Relaxed surfaces of In4Sb3P (Pmm2)

Miller indices refer to the conventional cell with roughly a = 4.6 Å, b = 9.2 Å, c = 6.4 Å. A slab's termination, or an adsorbate's site, needn't be the most stable one. Unless it was free, the lattice is the bulk crystal's, which may come from another functional.

A (010) slab with H added as an adsorbate (HIn8P2Sb6), relaxed in RPBE with the first 8 atoms held:
17
Lattice="4.6188 6.5359 0 -4.6188 6.5359 0 0 0 21.1903" pbc="T T F"
Sb 0 1.322 5.68
Sb 0 7.858 5.68
In -2.309 9.273 6.592
In 2.309 9.273 6.592
P -2.309 4.824 8.14
P 2.309 4.824 8.14
In 0 6.238 8.14
In 0 12.774 8.14
In 2.309 3.302 10.273
Sb -0.022 1.607 10.384
In -2.309 3.451 10.41
Sb 0.022 8.143 10.384
Sb 2.309 5.044 12.635
In -4.357 6.38 12.616
In -0.262 6.38 12.616
Sb -2.309 4.494 13.172
H 2.309 3.87 13.897

A (010) slab with H added as an adsorbate (HIn8P2Sb6), relaxed in RPBE with the first 8 atoms held:
17
Lattice="4.6188 6.5359 0 -4.6188 6.5359 0 0 0 21.1903" pbc="T T F"
Sb -2.309 4.465 5.729
Sb 2.309 4.465 5.729
In 0 5.98 6.42
In 0 12.516 6.42
Sb 0 1.554 8.331
Sb 0 8.09 8.331
In -2.309 3.275 8.412
In 2.309 3.275 8.412
P -2.308 4.845 10.55
P 2.308 4.845 10.55
In 0 12.698 10.526
In 0 6.327 10.722
In -2.067 9.559 12.313
In 2.067 9.559 12.313
Sb 0 1.694 12.634
Sb 0 7.913 13.291
H 0 0.906 14.168
